Relaxed structures: I-4 ZnGa2Se4(100) on P4/mbm RbAlF4(001)

2 cells of ZnGa2Se4(100) on 5 of RbAlF4(001), with [001] along [120]; the film is strained by +4.3% and +2.5% in the plane and −3.5% along its normal. The learned potential PET-MAD placed the film on the substrate, for up to three pairs of terminations. DFT then relaxed up to 6 Å on each side of the interface, with the rest of the substrate held and the rest of the film rigid, and the same atoms of each slab alone.

The interface (30 Al, 120 F, 28 Ga, 30 Rb, 56 Se and 14 Zn atoms), relaxed in r2SCAN+rVV10:
278
Lattice="5.0745 10.149 0 -10.149 5.0745 0 0 0 53.76" pbc="T T F"
Rb -0.005 2.533 7.2
Rb -5.08 7.608 7.2
Rb -0.005 7.608 7.2
Rb -5.08 12.682 7.2
Rb -0.005 12.682 7.2
F -2.543 2.54 7.998
F -5.085 5.07 7.998
F -0.011 5.07 7.998
F -7.617 7.615 7.998
F -2.543 7.615 7.998
F 2.532 7.615 7.998
F -5.085 10.145 7.998
F -0.011 10.145 7.998
F 5.064 10.145 7.998
F -2.543 12.689 7.998
F -1.023 1.52 9.763
Al -2.544 2.537 9.767
F -4.066 3.552 9.766
F 1.009 3.552 9.766
F -6.587 4.043 9.777
F -1.512 4.043 9.777
Al -5.081 5.074 9.767
Al -0.007 5.074 9.767
F -8.65 6.105 9.767
F -3.575 6.105 9.767
F 1.499 6.105 9.767
F -6.098 6.595 9.763
F -1.023 6.595 9.763
Al -7.618 7.612 9.767
Al -2.544 7.612 9.767
Al 2.531 7.612 9.767
F -4.066 8.627 9.766
F 1.009 8.627 9.766
F -6.587 9.117 9.777
F -1.512 9.117 9.777
F 3.562 9.117 9.777
Al -5.081 10.148 9.767
Al -0.007 10.148 9.767
Al 5.068 10.148 9.767
F -3.575 11.18 9.767
F 1.499 11.18 9.767
F -6.098 11.669 9.763
F -1.023 11.669 9.763
Al -2.544 12.686 9.767
F -4.066 13.701 9.766
F -0.003 0.003 11.529
F -2.545 2.534 11.529
F -5.078 5.077 11.529
F -0.003 5.077 11.529
F -7.619 7.608 11.529
F -2.545 7.608 11.529
F 2.53 7.608 11.529
F -5.078 10.152 11.529
F -0.003 10.152 11.529
F -2.545 12.683 11.529
Rb -5.074 2.537 12.916
Rb 0 2.537 12.916
Rb -7.612 5.074 12.916
Rb -2.537 5.074 12.916
Rb 2.537 5.074 12.916
Rb -5.074 7.612 12.916
Rb 0 7.612 12.916
Rb -2.537 10.149 12.916
Rb 2.537 10.149 12.916
Rb -5.075 12.686 12.916
F 0 0 14.27
F -2.537 2.537 14.27
F -5.075 5.074 14.27
F 0 5.074 14.27
F -7.612 7.612 14.27
F -2.537 7.612 14.27
F 2.537 7.612 14.27
F -5.074 10.149 14.27
F 0 10.149 14.27
F -2.537 12.686 14.27
Al 0 0 16.032
F -1.022 1.515 16.032
Al -2.537 2.537 16.032
F -4.053 3.559 16.032
F 1.022 3.559 16.032
F -6.59 4.053 16.032
F -1.515 4.053 16.032
Al -5.075 5.074 16.032
Al 0 5.074 16.032
F -8.634 6.096 16.032
F -3.559 6.096 16.032
F 1.515 6.096 16.032
F -6.096 6.59 16.032
F -1.022 6.59 16.032
Al -7.612 7.612 16.032
Al -2.537 7.612 16.032
Al 2.537 7.612 16.032
F -4.053 8.634 16.032
F 1.022 8.634 16.032
F -6.59 9.127 16.032
F -1.515 9.127 16.032
F 3.559 9.127 16.032
Al -5.074 10.149 16.032
Al 0 10.149 16.032
F -3.559 11.171 16.032
F 1.515 11.171 16.032
F -6.097 11.664 16.032
F -1.022 11.664 16.032
Al -2.537 12.686 16.032
F -4.053 13.708 16.032
F 0 0 17.794
F -2.537 2.537 17.794
F -5.075 5.074 17.794
F 0 5.074 17.794
F -7.612 7.612 17.794
F -2.537 7.612 17.794
F 2.537 7.612 17.794
F -5.074 10.149 17.794
F 0 10.149 17.794
F -2.537 12.686 17.794
Rb -5.074 2.537 19.149
Rb 0 2.537 19.149
Rb -7.612 5.074 19.149
Rb -2.537 5.074 19.149
Rb 2.537 5.074 19.149
Rb -5.074 7.612 19.149
Rb 0 7.612 19.149
Rb -2.537 10.149 19.149
Rb 2.537 10.149 19.149
Rb -5.075 12.686 19.149
F -2.532 2.539 20.505
F -5.075 5.084 20.514
F 0.001 5.091 20.521
F -7.592 7.615 20.516
F -2.521 7.616 20.527
F 2.544 7.6 20.524
F -5.077 10.15 20.523
F -0.006 10.139 20.52
F -2.53 12.678 20.514
F -5.072 15.214 20.507
F -1.022 1.508 22.246
F 1.032 3.568 22.25
Al -2.531 2.533 22.27
F -4.037 3.565 22.252
F -6.587 4.054 22.271
F -1.522 4.061 22.27
Al -10.145 5.074 22.271
Al -5.065 5.072 22.277
Al 0.002 5.074 22.286
F -8.62 6.089 22.258
F -3.544 6.086 22.272
F 1.528 6.085 22.295
F -6.106 6.574 22.284
F -1.027 6.58 22.289
Al -7.609 7.615 22.28
Al -2.533 7.612 22.292
Al 2.542 7.611 22.289
F -4.042 8.639 22.269
F 1.034 8.636 22.265
F -6.594 9.137 22.287
F -1.517 9.134 22.303
F 3.555 9.135 22.274
Al -5.069 10.147 22.289
Al 0.011 10.146 22.285
F -3.545 11.156 22.275
F 1.535 11.156 22.261
F -6.1 11.654 22.284
F -1.021 11.651 22.269
Al -2.53 12.678 22.278
F -4.033 13.718 22.261
F -2.53 2.529 24.03
F -10.143 5.083 24.031
F -5.052 5.062 24.043
F -7.625 7.625 24.043
F 0.028 10.153 24.049
F -2.535 12.672 24.039
F 0.003 5.052 24.052
F -2.547 7.607 24.056
F 2.539 7.622 24.053
F -5.062 10.143 24.055
Rb -7.585 5.07 24.783
Rb -2.544 5.055 24.858
Rb 2.537 5.081 24.866
Rb -2.51 10.151 24.869
Rb 2.571 10.163 24.887
Se -4.387 2.58 27.384
Se -9.659 5.075 27.501
Se -5.544 6.362 27.522
Se -0.408 3.831 27.555
Ga -4.965 4.378 28.727
Ga 0.079 1.859 28.812
Zn 1.301 11.448 29.224
Ga -1.071 5.137 29.325
Ga -6.161 7.652 29.323
Zn -3.79 13.952 29.267
Se -4.325 8.98 30.143
Se 0.764 6.454 30.15
Se -0.587 10.152 30.182
Se -5.681 12.671 30.205
Se -6.768 3.892 30.399
Se -3.147 5.047 30.386
Se -8.218 7.573 30.424
Se -1.73 1.386 30.468
Zn -3.639 7.093 31.645
Ga 0.099 8.303 31.614
Ga 3.851 9.491 31.634
Ga -4.981 10.827 31.623
Ga -1.214 12.027 31.625
Zn 1.436 4.565 31.654
Se -4.315 2.588 32.878
Se -0.583 3.817 32.898
Se -9.39 5.12 32.877
Se -5.657 6.351 32.897
Se 2.011 8.787 33.039
Se -3.056 11.325 33.029
Se -1.767 7.737 33.069
Se -6.843 10.274 33.083
Ga 0.11 1.925 34.299
Ga -4.964 4.462 34.299
Ga -1.172 5.714 34.285
Ga -6.246 8.251 34.285
Zn 1.391 10.822 34.289
Zn -3.683 13.359 34.289
Se 0.787 6.41 35.538
Se -4.287 8.947 35.538
Se -0.604 10.135 35.566
Se -5.678 12.672 35.566
Se -1.795 1.366 35.719
Se -6.87 3.903 35.719
Se -3.029 5.005 35.687
Se -8.104 7.542 35.687
Zn 1.391 4.478 36.958
Zn -3.683 7.016 36.958
Ga 0.11 8.268 36.967
Ga 3.903 9.52 36.953
Ga -4.964 10.805 36.967
Ga -1.172 12.057 36.953
Se -4.287 2.604 38.207
Se -0.604 3.792 38.235
Se -9.362 5.141 38.207
Se -5.678 6.329 38.235
Se -1.795 7.709 38.387
Se 2.045 8.81 38.356
Se -6.87 10.247 38.387
Se -3.029 11.348 38.356
Ga 0.11 1.925 39.635
Ga -4.964 4.462 39.635
Ga -1.172 5.714 39.622
Ga -6.246 8.251 39.622
Zn 1.391 10.822 39.626
Zn -3.683 13.359 39.626
Se 0.787 6.41 40.875
Se -4.287 8.947 40.875
Se -0.604 10.135 40.903
Se -5.678 12.672 40.903
Se -1.792 1.334 41.05
Se -6.867 3.872 41.05
Se -3.031 5.029 41.024
Se -8.105 7.566 41.024
Zn 1.421 4.535 42.294
Zn -3.654 7.072 42.294
Ga 0.139 8.277 42.307
Ga 3.91 9.486 42.308
Ga -4.936 10.814 42.307
Ga -1.164 12.023 42.308
Se -4.329 2.665 43.529
Se -0.519 3.717 43.533
Se -9.403 5.202 43.529
Se -5.594 6.254 43.533
Se 2.037 8.824 43.739
Se -3.038 11.361 43.739
Se -1.745 7.694 43.782
Se -6.82 10.232 43.782
Ga -1.667 5.443 44.625
Ga -6.741 7.98 44.625
Zn 1.915 11.088 44.708
Zn -3.159 13.625 44.708
Ga 0.059 1.874 45.181
Ga -5.016 4.412 45.181
Se -3.079 5.118 46.406
Se -8.154 7.655 46.406
Se -1.736 1.247 46.508
Se -6.81 3.784 46.508

The strained slab of I-4 ZnGa2Se4(100) alone (28 Ga, 56 Se and 14 Zn atoms), relaxed in r2SCAN+rVV10:
98
Lattice="5.0745 10.149 0 -10.149 5.0745 0 0 0 33.6" pbc="T T F"
Se -4.384 2.586 7.261
Se -9.459 5.123 7.262
Se -0.473 3.817 7.388
Se -5.547 6.354 7.387
Ga 0.114 1.846 8.597
Ga -4.96 4.383 8.596
Zn 1.311 11.42 9.065
Zn -3.763 13.957 9.066
Ga -1.08 5.132 9.165
Ga -6.154 7.669 9.165
Se 0.764 6.448 9.98
Se -4.311 8.985 9.979
Se -0.582 10.148 10.02
Se -5.656 12.685 10.02
Se -3.143 5.048 10.248
Se -8.217 7.585 10.248
Se -1.693 1.358 10.254
Se -6.767 3.895 10.254
Ga 0.11 8.3 11.447
Ga -4.965 10.836 11.447
Zn 1.444 4.566 11.485
Zn -3.631 7.104 11.485
Ga 3.874 9.49 11.462
Ga -1.201 12.027 11.462
Se -4.3 2.587 12.713
Se -0.574 3.817 12.733
Se -9.374 5.124 12.713
Se -5.649 6.354 12.733
Se -1.753 7.74 12.907
Se 2.028 8.792 12.863
Se -6.828 10.277 12.907
Se -3.047 11.329 12.863
Ga 0.123 1.927 14.133
Ga -4.951 4.465 14.133
Ga -1.159 5.717 14.119
Ga -6.233 8.254 14.119
Zn 1.404 10.824 14.124
Zn -3.67 13.362 14.124
Se 0.8 6.413 15.373
Se -4.274 8.95 15.373
Se -0.591 10.138 15.4
Se -5.665 12.675 15.4
Se -3.016 5.007 15.521
Se -8.09 7.545 15.521
Se -1.782 1.369 15.553
Se -6.856 3.906 15.553
Zn 1.404 4.481 16.792
Zn -3.67 7.019 16.792
Ga 0.123 8.271 16.801
Ga 3.916 9.523 16.788
Ga -4.951 10.808 16.801
Ga -1.159 12.06 16.788
Se -4.274 2.607 18.041
Se -9.349 5.144 18.041
Se -0.591 3.795 18.069
Se -5.665 6.332 18.069
Se -1.782 7.712 18.221
Se 2.059 8.813 18.19
Se -6.856 10.249 18.221
Se -3.016 11.35 18.19
Ga 0.123 1.927 19.469
Ga -4.951 4.465 19.469
Ga -1.159 5.717 19.456
Ga -6.233 8.254 19.456
Zn 1.404 10.824 19.46
Zn -3.67 13.362 19.46
Se 0.8 6.413 20.709
Se -4.274 8.95 20.709
Se -0.591 10.138 20.737
Se -5.665 12.675 20.737
Se -1.779 1.337 20.884
Se -6.854 3.874 20.884
Se -3.017 5.032 20.858
Se -8.092 7.569 20.858
Zn 1.434 4.538 22.128
Zn -3.64 7.075 22.128
Ga 0.152 8.28 22.141
Ga 3.923 9.489 22.142
Ga -4.922 10.817 22.141
Ga -1.151 12.026 22.142
Se -4.316 2.667 23.363
Se -0.506 3.72 23.367
Se -9.39 5.205 23.363
Se -5.581 6.257 23.367
Se -1.732 7.697 23.616
Se 2.05 8.827 23.573
Se -6.807 10.234 23.616
Se -3.025 11.364 23.573
Ga -1.654 5.445 24.459
Ga -6.728 7.983 24.459
Zn 1.929 11.091 24.542
Zn -3.146 13.628 24.542
Ga 0.072 1.877 25.015
Ga -5.003 4.414 25.015
Se -3.066 5.12 26.24
Se -8.141 7.658 26.24
Se -1.723 1.25 26.342
Se -6.797 3.787 26.342
